Relaxed structures from a DFT study of the reaction Ge2H6(g) → GeH3* + GeH3* (dissociative adsorption) at the two atoms of one dimer (bare Si and bare Si) on otherwise H-covered Si(001)-2×1, with one Sn atom in the nearest like top site that isn't bonded to the site

They can include metastable forms and reference structures, such as a clean host or a free molecule. Learned potentials proposed many of the starting structures, and made any amorphous part.

A slab (Ge2H52Si111Sn), relaxed in r2SCAN+rVV10 with the first 64 atoms held:
166
Lattice="15.3748 0 0 0 15.3748 0 0 0 27.5" pbc="T T F"
H 1.922 0.789 6
H 5.766 0.789 6
H 9.609 0.789 6
H 13.453 0.789 6
H 1.922 3.055 6
H 5.766 3.055 6
H 9.609 3.055 6
H 13.453 3.055 6
H 1.922 4.633 6
H 5.766 4.633 6
H 9.609 4.633 6
H 13.453 4.633 6
H 1.922 6.899 6
H 5.766 6.899 6
H 9.609 6.899 6
H 13.453 6.899 6
H 1.922 8.476 6
H 5.766 8.476 6
H 9.609 8.476 6
H 13.453 8.476 6
H 1.922 10.742 6
H 5.766 10.742 6
H 9.609 10.742 6
H 13.453 10.742 6
H 1.922 12.32 6
H 5.766 12.32 6
H 9.609 12.32 6
H 13.453 12.32 6
H 1.922 14.586 6
H 5.766 14.586 6
H 9.609 14.586 6
H 13.453 14.586 6
Si 1.922 1.922 6.968
Si 5.766 1.922 6.968
Si 9.609 1.922 6.968
Si 13.453 1.922 6.968
Si 1.922 5.766 6.968
Si 5.766 5.766 6.968
Si 9.609 5.766 6.968
Si 13.453 5.766 6.968
Si 1.922 9.609 6.968
Si 5.766 9.609 6.968
Si 9.609 9.609 6.968
Si 13.453 9.609 6.968
Si 1.922 13.453 6.968
Si 5.766 13.453 6.968
Si 9.609 13.453 6.968
Si 13.453 13.453 6.968
Si 0 1.922 8.327
Si 3.844 1.922 8.327
Si 7.687 1.922 8.327
Si 11.531 1.922 8.327
Si 0 5.766 8.327
Si 3.844 5.766 8.327
Si 7.687 5.766 8.327
Si 11.531 5.766 8.327
Si 0 9.609 8.327
Si 3.844 9.609 8.327
Si 7.687 9.609 8.327
Si 11.531 9.609 8.327
Si 0 13.453 8.327
Si 3.844 13.453 8.327
Si 7.687 13.453 8.327
Si 11.531 13.453 8.327
Si 7.661 0.001 9.688
Si 11.565 0 9.684
Si 15.345 -0.001 9.68
Si 3.876 3.844 9.688
Si 7.654 3.843 9.685
Si 11.558 3.843 9.691
Si 15.334 3.846 9.688
Si 3.872 7.689 9.679
Si 7.667 7.686 9.688
Si 11.568 7.686 9.685
Si 15.341 7.688 9.682
Si 3.871 11.532 9.681
Si 7.652 11.533 9.679
Si 11.571 11.532 9.678
Si 15.337 11.53 9.687
Si 3.875 15.372 9.681
Si 9.612 11.54 10.937
Si 1.922 -0.001 10.957
Si 9.616 0.007 10.969
Si 1.918 3.845 10.959
Si 9.6 3.839 10.97
Si 1.92 7.688 10.958
Si 9.62 7.674 10.973
Si 1.919 11.53 10.958
Si 5.769 3.843 11.131
Si 13.445 3.853 11.138
Si 5.764 7.692 11.109
Si 13.459 7.691 11.126
Si 5.761 11.536 11.117
Si 13.45 11.522 11.134
Si 5.763 15.367 11.118
Si 13.459 15.37 11.117
Si 1.919 1.922 12.273
Si 9.611 1.926 12.298
Si 1.916 5.768 12.275
Si 9.639 5.751 12.306
Si 1.919 9.609 12.275
Si 9.658 9.621 12.253
Si 9.617 13.448 12.269
Si 1.922 13.452 12.274
Si 5.753 1.908 12.52
Si 13.458 1.912 12.516
Si 5.749 5.784 12.516
Si 13.435 5.783 12.54
Si 5.755 9.611 12.51
Si 13.434 9.602 12.543
Si 5.766 13.449 12.527
Si 13.455 13.451 12.522
Si 7.804 9.678 13.708
Si 7.772 1.833 13.759
Si 0.108 1.92 13.765
Si 3.73 1.919 13.767
Si 11.444 1.92 13.774
Si 0.102 5.771 13.767
Si 3.73 5.769 13.769
Si 7.773 5.83 13.755
Si 11.426 5.853 13.823
Si 11.411 9.535 13.805
Si 0.103 9.607 13.767
Si 3.734 9.611 13.768
Si 7.803 13.424 13.76
Si 11.429 13.442 13.764
Si 0.109 13.452 13.766
Si 3.735 13.453 13.767
Si 8.702 7.76 14.669
Si 0.715 -0.001 14.986
Si 0.713 3.846 14.982
Si 3.124 3.844 14.983
Si 11.045 3.866 15.03
Si 0.715 7.689 14.99
Si 3.123 7.691 14.987
Si 0.715 11.529 14.985
Si 3.123 11.533 14.987
Si 8.444 11.531 14.983
Si 10.85 11.505 14.975
Si 8.413 15.321 14.985
Si 3.123 15.373 14.988
Si 10.822 15.364 14.984
Sn 8.429 3.828 15.234
Si 10.991 7.705 15.283
H 7.79 8.035 16.199
H 0.181 -0.001 16.38
H 3.661 0 16.381
H 0.185 3.842 16.379
H 3.661 3.845 16.378
H 11.702 3.832 16.371
H 0.187 7.689 16.387
H 3.664 7.693 16.381
H 0.184 11.532 16.381
H 3.661 11.53 16.381
H 7.877 11.489 16.365
H 11.359 11.528 16.38
H 7.872 15.333 16.377
H 11.349 15.357 16.382
H 7.757 3.827 16.819
H 6.229 6.297 16.976
Ge 7.248 7.292 17.51
H 9.94 5.475 17.781
H 6.545 8.444 18.221
Ge 9.144 6.399 18.682
H 9.991 7.564 19.165
H 8.582 5.626 19.871

A slab (Ge2H52Si111Sn), relaxed in r2SCAN+rVV10 with the first 64 atoms held:
166
Lattice="15.3748 0 0 0 15.3748 0 0 0 27.5" pbc="T T F"
H 1.922 0.789 6
H 5.766 0.789 6
H 9.609 0.789 6
H 13.453 0.789 6
H 1.922 3.055 6
H 5.766 3.055 6
H 9.609 3.055 6
H 13.453 3.055 6
H 1.922 4.633 6
H 5.766 4.633 6
H 9.609 4.633 6
H 13.453 4.633 6
H 1.922 6.899 6
H 5.766 6.899 6
H 9.609 6.899 6
H 13.453 6.899 6
H 1.922 8.476 6
H 5.766 8.476 6
H 9.609 8.476 6
H 13.453 8.476 6
H 1.922 10.742 6
H 5.766 10.742 6
H 9.609 10.742 6
H 13.453 10.742 6
H 1.922 12.32 6
H 5.766 12.32 6
H 9.609 12.32 6
H 13.453 12.32 6
H 1.922 14.586 6
H 5.766 14.586 6
H 9.609 14.586 6
H 13.453 14.586 6
Si 1.922 1.922 6.968
Si 5.766 1.922 6.968
Si 9.609 1.922 6.968
Si 13.453 1.922 6.968
Si 1.922 5.766 6.968
Si 5.766 5.766 6.968
Si 9.609 5.766 6.968
Si 13.453 5.766 6.968
Si 1.922 9.609 6.968
Si 5.766 9.609 6.968
Si 9.609 9.609 6.968
Si 13.453 9.609 6.968
Si 1.922 13.453 6.968
Si 5.766 13.453 6.968
Si 9.609 13.453 6.968
Si 13.453 13.453 6.968
Si 0 1.922 8.327
Si 3.844 1.922 8.327
Si 7.687 1.922 8.327
Si 11.531 1.922 8.327
Si 0 5.766 8.327
Si 3.844 5.766 8.327
Si 7.687 5.766 8.327
Si 11.531 5.766 8.327
Si 0 9.609 8.327
Si 3.844 9.609 8.327
Si 7.687 9.609 8.327
Si 11.531 9.609 8.327
Si 0 13.453 8.327
Si 3.844 13.453 8.327
Si 7.687 13.453 8.327
Si 11.531 13.453 8.327
Si 7.662 0.001 9.688
Si 11.564 0 9.685
Si 15.344 -0.001 9.68
Si 3.876 3.844 9.687
Si 7.654 3.842 9.684
Si 11.56 3.842 9.689
Si 15.335 3.845 9.687
Si 3.872 7.69 9.679
Si 7.667 7.686 9.688
Si 11.568 7.687 9.685
Si 15.342 7.688 9.682
Si 3.872 11.531 9.682
Si 7.652 11.532 9.679
Si 11.568 11.531 9.68
Si 15.337 11.53 9.685
Si 3.875 15.372 9.681
Si 9.609 11.536 10.942
Si 1.922 -0.001 10.957
Si 9.615 0.008 10.972
Si 1.919 3.845 10.958
Si 9.602 3.836 10.966
Si 1.921 7.688 10.957
Si 9.62 7.676 10.973
Si 1.918 11.531 10.957
Si 5.769 3.842 11.13
Si 13.446 3.852 11.137
Si 5.764 7.695 11.109
Si 13.459 7.692 11.125
Si 5.763 11.534 11.119
Si 13.45 11.523 11.132
Si 5.764 15.368 11.118
Si 13.458 15.371 11.118
Si 1.919 1.922 12.272
Si 9.61 1.927 12.302
Si 9.645 5.748 12.296
Si 1.918 5.767 12.275
Si 1.917 9.61 12.273
Si 9.65 9.618 12.265
Si 9.618 13.447 12.268
Si 1.922 13.453 12.274
Si 5.754 1.909 12.521
Si 13.455 1.913 12.518
Si 5.751 5.784 12.512
Si 13.437 5.782 12.537
Si 5.76 9.61 12.516
Si 13.435 9.604 12.539
Si 5.767 13.448 12.528
Si 13.455 13.452 12.521
Si 7.779 5.826 13.738
Si 7.801 9.672 13.737
Si 7.771 1.836 13.764
Si 0.107 1.921 13.765
Si 3.73 1.919 13.766
Si 11.442 1.924 13.78
Si 0.102 5.771 13.765
Si 3.732 5.769 13.768
Si 11.429 5.852 13.816
Si 11.414 9.536 13.803
Si 0.102 9.608 13.765
Si 3.733 9.614 13.763
Si 7.804 13.425 13.759
Si 11.429 13.444 13.763
Si 0.108 13.452 13.766
Si 3.735 13.453 13.767
Si 8.706 7.746 14.68
Si 0.715 -0.001 14.985
Si 3.123 -0.001 14.987
Si 0.713 3.847 14.981
Si 3.123 3.843 14.982
Si 11.04 3.873 15.034
Si 0.713 7.69 14.988
Si 3.121 7.693 14.979
Si 0.715 11.529 14.985
Si 3.123 11.532 14.985
Si 8.447 11.537 14.99
Si 10.854 11.507 14.976
Si 8.412 15.321 14.986
Si 10.822 15.365 14.986
Sn 8.423 3.838 15.235
Si 11.001 7.704 15.276
H 7.701 7.759 16.184
H 0.181 -0.001 16.38
H 3.661 0.001 16.381
H 0.186 3.844 16.379
H 3.658 3.84 16.378
H 11.695 3.846 16.376
H 0.19 7.69 16.386
H 3.661 7.701 16.373
H 0.184 11.531 16.381
H 3.661 11.528 16.379
H 7.884 11.513 16.374
H 11.366 11.533 16.379
H 7.872 15.33 16.378
H 11.348 15.354 16.384
H 7.74 3.868 16.816
H 5.232 5.721 17.713
H 9.034 6.291 17.673
Ge 8.002 7.405 17.718
H 8.61 8.692 18.255
Ge 5.866 6.757 18.626
H 4.973 7.981 18.754
H 6.125 6.156 20.002

A slab (Ge2H52Si111Sn), relaxed in r2SCAN+rVV10 with the first 64 atoms held:
166
Lattice="15.3748 0 0 0 15.3748 0 0 0 27.5" pbc="T T F"
H 1.922 0.789 6
H 5.766 0.789 6
H 9.609 0.789 6
H 13.453 0.789 6
H 1.922 3.055 6
H 5.766 3.055 6
H 9.609 3.055 6
H 13.453 3.055 6
H 1.922 4.633 6
H 5.766 4.633 6
H 9.609 4.633 6
H 13.453 4.633 6
H 1.922 6.899 6
H 5.766 6.899 6
H 9.609 6.899 6
H 13.453 6.899 6
H 1.922 8.476 6
H 5.766 8.476 6
H 9.609 8.476 6
H 13.453 8.476 6
H 1.922 10.742 6
H 5.766 10.742 6
H 9.609 10.742 6
H 13.453 10.742 6
H 1.922 12.32 6
H 5.766 12.32 6
H 9.609 12.32 6
H 13.453 12.32 6
H 1.922 14.586 6
H 5.766 14.586 6
H 9.609 14.586 6
H 13.453 14.586 6
Si 1.922 1.922 6.968
Si 5.766 1.922 6.968
Si 9.609 1.922 6.968
Si 13.453 1.922 6.968
Si 1.922 5.766 6.968
Si 5.766 5.766 6.968
Si 9.609 5.766 6.968
Si 13.453 5.766 6.968
Si 1.922 9.609 6.968
Si 5.766 9.609 6.968
Si 9.609 9.609 6.968
Si 13.453 9.609 6.968
Si 1.922 13.453 6.968
Si 5.766 13.453 6.968
Si 9.609 13.453 6.968
Si 13.453 13.453 6.968
Si 0 1.922 8.327
Si 3.844 1.922 8.327
Si 7.687 1.922 8.327
Si 11.531 1.922 8.327
Si 0 5.766 8.327
Si 3.844 5.766 8.327
Si 7.687 5.766 8.327
Si 11.531 5.766 8.327
Si 0 9.609 8.327
Si 3.844 9.609 8.327
Si 7.687 9.609 8.327
Si 11.531 9.609 8.327
Si 0 13.453 8.327
Si 3.844 13.453 8.327
Si 7.687 13.453 8.327
Si 11.531 13.453 8.327
Si 7.661 0.001 9.687
Si 11.564 0 9.685
Si 15.346 -0.001 9.679
Si 3.874 3.843 9.686
Si 7.651 3.841 9.68
Si 11.561 3.843 9.689
Si 15.336 3.845 9.687
Si 3.874 7.69 9.681
Si 7.671 7.686 9.692
Si 11.568 7.687 9.689
Si 15.343 7.689 9.683
Si 3.87 11.532 9.681
Si 7.647 11.534 9.674
Si 11.568 11.53 9.68
Si 15.338 11.53 9.686
Si 3.876 15.373 9.682
Si 9.603 11.54 10.933
Si 1.923 0 10.958
Si 9.614 0.007 10.97
Si 1.918 3.845 10.959
Si 9.598 3.831 10.958
Si 1.922 7.688 10.96
Si 9.624 7.673 10.985
Si 1.918 11.532 10.958
Si 5.767 3.838 11.126
Si 13.449 3.851 11.138
Si 5.768 7.695 11.112
Si 13.46 7.691 11.129
Si 5.76 11.539 11.115
Si 13.451 11.524 11.133
Si 5.765 15.369 11.12
Si 13.46 15.37 11.116
Si 1.919 1.922 12.273
Si 9.606 1.926 12.297
Si 9.639 5.734 12.303
Si 1.916 5.766 12.277
Si 1.921 9.611 12.274
Si 9.643 9.628 12.267
Si 9.616 13.447 12.265
Si 1.923 13.453 12.274
Si 5.754 1.91 12.524
Si 13.461 1.912 12.516
Si 5.746 5.777 12.508
Si 13.45 5.78 12.542
Si 5.756 9.618 12.512
Si 13.449 9.605 12.543
Si 5.766 13.449 12.529
Si 13.459 13.453 12.521
Si 7.773 1.844 13.767
Si 0.109 1.922 13.768
Si 3.73 1.92 13.767
Si 11.443 1.917 13.765
Si 0.109 5.772 13.78
Si 3.732 5.765 13.765
Si 7.76 5.801 13.755
Si 11.437 5.814 13.816
Si 0.112 9.608 13.773
Si 3.736 9.616 13.765
Si 11.42 9.572 13.795
Si 7.782 9.696 13.753
Si 7.806 13.429 13.759
Si 11.43 13.45 13.757
Si 0.111 13.453 13.768
Si 3.735 13.454 13.768
Si 8.745 7.745 14.509
Si 0.717 0 14.988
Si 3.125 -0.001 14.989
Si 0.717 3.844 14.991
Si 3.127 3.843 14.987
Si 11.046 3.844 15.045
Si 0.741 7.692 14.991
Si 3.144 7.691 14.981
Si 0.719 11.531 14.989
Si 3.127 11.534 14.989
Si 10.857 11.526 14.987
Si 8.453 11.553 15.005
Si 8.413 15.326 14.983
Si 10.822 15.367 14.981
Si 10.943 7.705 15.179
Sn 8.434 3.829 15.265
H 0.181 -0.001 16.381
H 3.663 0.001 16.382
H 0.187 3.838 16.387
H 3.668 3.845 16.378
H 11.721 3.785 16.374
H 0.245 7.703 16.397
H 3.686 7.691 16.373
H 0.186 11.534 16.384
H 3.666 11.531 16.381
H 7.894 11.527 16.388
H 11.38 11.552 16.386
H 7.875 15.332 16.376
H 11.355 15.359 16.376
H 13.392 5.975 16.562
H 7.75 3.858 16.837
H 10.061 5.495 17.728
H 13.384 8.182 17.684
Ge 13.132 6.692 17.886
Ge 10.894 6.329 18.697
H 14.152 6.164 18.9
H 10.186 7.662 18.911
H 10.941 5.586 20.033

A slab (Ge2H52Si111Sn), relaxed in r2SCAN+rVV10 with the first 64 atoms held:
166
Lattice="15.3748 0 0 0 15.3748 0 0 0 27.5" pbc="T T F"
H 1.922 0.789 6
H 5.766 0.789 6
H 9.609 0.789 6
H 13.453 0.789 6
H 1.922 3.055 6
H 5.766 3.055 6
H 9.609 3.055 6
H 13.453 3.055 6
H 1.922 4.633 6
H 5.766 4.633 6
H 9.609 4.633 6
H 13.453 4.633 6
H 1.922 6.899 6
H 5.766 6.899 6
H 9.609 6.899 6
H 13.453 6.899 6
H 1.922 8.476 6
H 5.766 8.476 6
H 9.609 8.476 6
H 13.453 8.476 6
H 1.922 10.742 6
H 5.766 10.742 6
H 9.609 10.742 6
H 13.453 10.742 6
H 1.922 12.32 6
H 5.766 12.32 6
H 9.609 12.32 6
H 13.453 12.32 6
H 1.922 14.586 6
H 5.766 14.586 6
H 9.609 14.586 6
H 13.453 14.586 6
Si 1.922 1.922 6.968
Si 5.766 1.922 6.968
Si 9.609 1.922 6.968
Si 13.453 1.922 6.968
Si 1.922 5.766 6.968
Si 5.766 5.766 6.968
Si 9.609 5.766 6.968
Si 13.453 5.766 6.968
Si 1.922 9.609 6.968
Si 5.766 9.609 6.968
Si 9.609 9.609 6.968
Si 13.453 9.609 6.968
Si 1.922 13.453 6.968
Si 5.766 13.453 6.968
Si 9.609 13.453 6.968
Si 13.453 13.453 6.968
Si 0 1.922 8.327
Si 3.844 1.922 8.327
Si 7.687 1.922 8.327
Si 11.531 1.922 8.327
Si 0 5.766 8.327
Si 3.844 5.766 8.327
Si 7.687 5.766 8.327
Si 11.531 5.766 8.327
Si 0 9.609 8.327
Si 3.844 9.609 8.327
Si 7.687 9.609 8.327
Si 11.531 9.609 8.327
Si 0 13.453 8.327
Si 3.844 13.453 8.327
Si 7.687 13.453 8.327
Si 11.531 13.453 8.327
Si 7.66 0.001 9.688
Si 11.563 0 9.684
Si 15.344 -0.001 9.681
Si 3.878 3.844 9.688
Si 7.653 3.843 9.686
Si 11.556 3.844 9.691
Si 15.339 3.844 9.684
Si 3.873 7.689 9.681
Si 7.659 7.686 9.687
Si 11.563 7.686 9.685
Si 15.344 7.689 9.681
Si 3.876 11.531 9.682
Si 7.655 11.531 9.682
Si 11.57 11.532 9.678
Si 15.344 11.531 9.683
Si 3.874 15.373 9.68
Si 9.616 11.534 10.945
Si 1.922 -0.001 10.958
Si 9.615 0.009 10.969
Si 1.92 3.844 10.959
Si 9.598 3.842 10.973
Si 1.922 7.688 10.959
Si 9.613 7.677 10.97
Si 1.923 11.53 10.959
Si 5.769 3.844 11.134
Si 13.45 3.844 11.128
Si 5.761 7.693 11.118
Si 13.456 7.692 11.119
Si 5.764 11.531 11.121
Si 13.456 11.531 11.124
Si 5.761 15.368 11.117
Si 13.457 15.37 11.119
Si 1.919 1.921 12.273
Si 9.605 1.927 12.302
Si 1.916 5.766 12.275
Si 9.596 5.757 12.3
Si 1.925 9.609 12.276
Si 9.62 9.616 12.261
Si 9.614 13.45 12.268
Si 1.923 13.452 12.275
Si 5.752 1.907 12.52
Si 13.456 1.913 12.521
Si 5.751 5.78 12.523
Si 13.454 5.775 12.52
Si 5.765 9.612 12.523
Si 13.457 9.611 12.524
Si 5.764 13.449 12.524
Si 13.456 13.451 12.524
Si 7.806 9.638 13.742
Si 7.768 1.834 13.763
Si 0.107 1.92 13.766
Si 3.729 1.919 13.768
Si 11.439 1.917 13.778
Si 0.104 5.767 13.769
Si 3.727 5.767 13.768
Si 11.432 5.769 13.766
Si 7.765 5.855 13.773
Si 0.11 9.61 13.767
Si 3.738 9.61 13.771
Si 11.426 9.612 13.762
Si 7.799 13.426 13.756
Si 11.425 13.449 13.762
Si 0.11 13.451 13.767
Si 3.735 13.452 13.768
Si 0.716 -0.001 14.987
Si 0.713 3.843 14.986
Si 3.123 3.843 14.986
Si 11.003 3.846 15.047
Si 0.717 7.689 14.986
Si 3.121 7.688 14.987
Si 10.816 7.693 14.988
Si 8.406 7.752 14.986
Si 0.718 11.531 14.988
Si 3.127 11.531 14.99
Si 8.411 11.529 14.983
Si 10.818 11.53 14.987
Si 8.405 15.32 14.985
Si 3.124 15.373 14.988
Si 10.815 15.365 14.989
Sn 8.384 3.84 15.241
H 3.66 0.001 16.382
H 0.179 3.842 16.38
H 3.658 3.844 16.38
H 11.693 3.851 16.371
H 0.194 7.692 16.384
H 3.643 7.683 16.385
H 0.181 11.529 16.381
H 3.662 11.532 16.384
H 7.862 11.524 16.372
H 11.356 11.536 16.38
H 7.865 15.329 16.377
H 0.178 15.373 16.38
H 11.346 15.354 16.384
H 7.753 3.806 16.836
H 13.136 7.164 17.168
Ge 11.678 7.62 17.199
Ge 7.537 7.838 17.194
H 6.068 8.254 17.154
H 7.639 6.483 17.889
H 11.61 8.984 17.879
H 10.885 6.622 18.041
H 8.306 8.864 18.024

A slab (Ge2H52Si111Sn), relaxed in r2SCAN+rVV10 with the first 64 atoms held:
166
Lattice="15.3748 0 0 0 15.3748 0 0 0 27.5" pbc="T T F"
H 1.922 0.789 6
H 5.766 0.789 6
H 9.609 0.789 6
H 13.453 0.789 6
H 1.922 3.055 6
H 5.766 3.055 6
H 9.609 3.055 6
H 13.453 3.055 6
H 1.922 4.633 6
H 5.766 4.633 6
H 9.609 4.633 6
H 13.453 4.633 6
H 1.922 6.899 6
H 5.766 6.899 6
H 9.609 6.899 6
H 13.453 6.899 6
H 1.922 8.476 6
H 5.766 8.476 6
H 9.609 8.476 6
H 13.453 8.476 6
H 1.922 10.742 6
H 5.766 10.742 6
H 9.609 10.742 6
H 13.453 10.742 6
H 1.922 12.32 6
H 5.766 12.32 6
H 9.609 12.32 6
H 13.453 12.32 6
H 1.922 14.586 6
H 5.766 14.586 6
H 9.609 14.586 6
H 13.453 14.586 6
Si 1.922 1.922 6.968
Si 5.766 1.922 6.968
Si 9.609 1.922 6.968
Si 13.453 1.922 6.968
Si 1.922 5.766 6.968
Si 5.766 5.766 6.968
Si 9.609 5.766 6.968
Si 13.453 5.766 6.968
Si 1.922 9.609 6.968
Si 5.766 9.609 6.968
Si 9.609 9.609 6.968
Si 13.453 9.609 6.968
Si 1.922 13.453 6.968
Si 5.766 13.453 6.968
Si 9.609 13.453 6.968
Si 13.453 13.453 6.968
Si 0 1.922 8.327
Si 3.844 1.922 8.327
Si 7.687 1.922 8.327
Si 11.531 1.922 8.327
Si 0 5.766 8.327
Si 3.844 5.766 8.327
Si 7.687 5.766 8.327
Si 11.531 5.766 8.327
Si 0 9.609 8.327
Si 3.844 9.609 8.327
Si 7.687 9.609 8.327
Si 11.531 9.609 8.327
Si 0 13.453 8.327
Si 3.844 13.453 8.327
Si 7.687 13.453 8.327
Si 11.531 13.453 8.327
Si 7.661 0.001 9.688
Si 11.565 0 9.684
Si 15.345 -0.001 9.68
Si 3.876 3.844 9.688
Si 7.654 3.843 9.685
Si 11.558 3.843 9.691
Si 15.334 3.846 9.688
Si 3.872 7.689 9.679
Si 7.667 7.686 9.688
Si 11.568 7.686 9.685
Si 15.341 7.688 9.682
Si 3.871 11.532 9.681
Si 7.652 11.533 9.679
Si 11.571 11.532 9.678
Si 15.337 11.53 9.687
Si 3.875 15.372 9.681
Si 9.612 11.54 10.937
Si 1.922 -0.001 10.957
Si 9.616 0.007 10.969
Si 1.918 3.845 10.958
Si 9.6 3.839 10.97
Si 1.92 7.688 10.958
Si 9.62 7.674 10.973
Si 1.919 11.53 10.958
Si 5.769 3.843 11.131
Si 13.445 3.853 11.138
Si 5.764 7.693 11.109
Si 13.459 7.691 11.126
Si 5.761 11.536 11.117
Si 13.45 11.522 11.134
Si 5.763 15.367 11.118
Si 13.459 15.37 11.117
Si 1.919 1.922 12.273
Si 9.611 1.926 12.298
Si 1.916 5.768 12.275
Si 9.639 5.751 12.306
Si 1.919 9.609 12.275
Si 9.658 9.621 12.253
Si 9.617 13.448 12.269
Si 1.922 13.452 12.274
Si 5.753 1.908 12.52
Si 13.458 1.912 12.516
Si 5.749 5.784 12.516
Si 13.435 5.783 12.54
Si 5.755 9.611 12.51
Si 13.435 9.602 12.543
Si 5.766 13.449 12.527
Si 13.455 13.451 12.522
Si 7.804 9.678 13.709
Si 7.772 1.833 13.759
Si 0.108 1.92 13.765
Si 3.73 1.919 13.767
Si 11.444 1.92 13.774
Si 0.102 5.771 13.767
Si 3.73 5.769 13.769
Si 7.773 5.83 13.755
Si 11.426 5.853 13.823
Si 11.411 9.535 13.804
Si 0.103 9.607 13.767
Si 3.734 9.611 13.768
Si 7.803 13.425 13.76
Si 11.429 13.442 13.764
Si 0.109 13.452 13.766
Si 3.735 13.453 13.767
Si 8.702 7.759 14.669
Si 0.716 -0.001 14.986
Si 0.713 3.846 14.982
Si 3.124 3.844 14.983
Si 11.045 3.866 15.03
Si 0.715 7.689 14.99
Si 3.123 7.691 14.987
Si 0.715 11.529 14.985
Si 3.124 11.533 14.987
Si 8.444 11.531 14.983
Si 10.85 11.505 14.975
Si 8.413 15.321 14.985
Si 3.123 15.373 14.988
Si 10.822 15.364 14.984
Sn 8.429 3.828 15.234
Si 10.991 7.705 15.283
H 7.79 8.034 16.199
H 0.181 -0.001 16.38
H 3.661 0 16.381
H 0.185 3.842 16.379
H 3.661 3.845 16.378
H 11.702 3.832 16.371
H 0.188 7.689 16.387
H 3.665 7.693 16.381
H 0.184 11.532 16.381
H 3.661 11.53 16.381
H 7.877 11.489 16.365
H 11.359 11.528 16.38
H 7.872 15.333 16.377
H 11.349 15.356 16.382
H 7.758 3.827 16.82
H 6.233 6.297 16.986
Ge 7.253 7.294 17.514
H 9.943 5.476 17.781
H 6.551 8.448 18.224
Ge 9.153 6.404 18.683
H 10.003 7.57 19.158
H 8.593 5.637 19.877
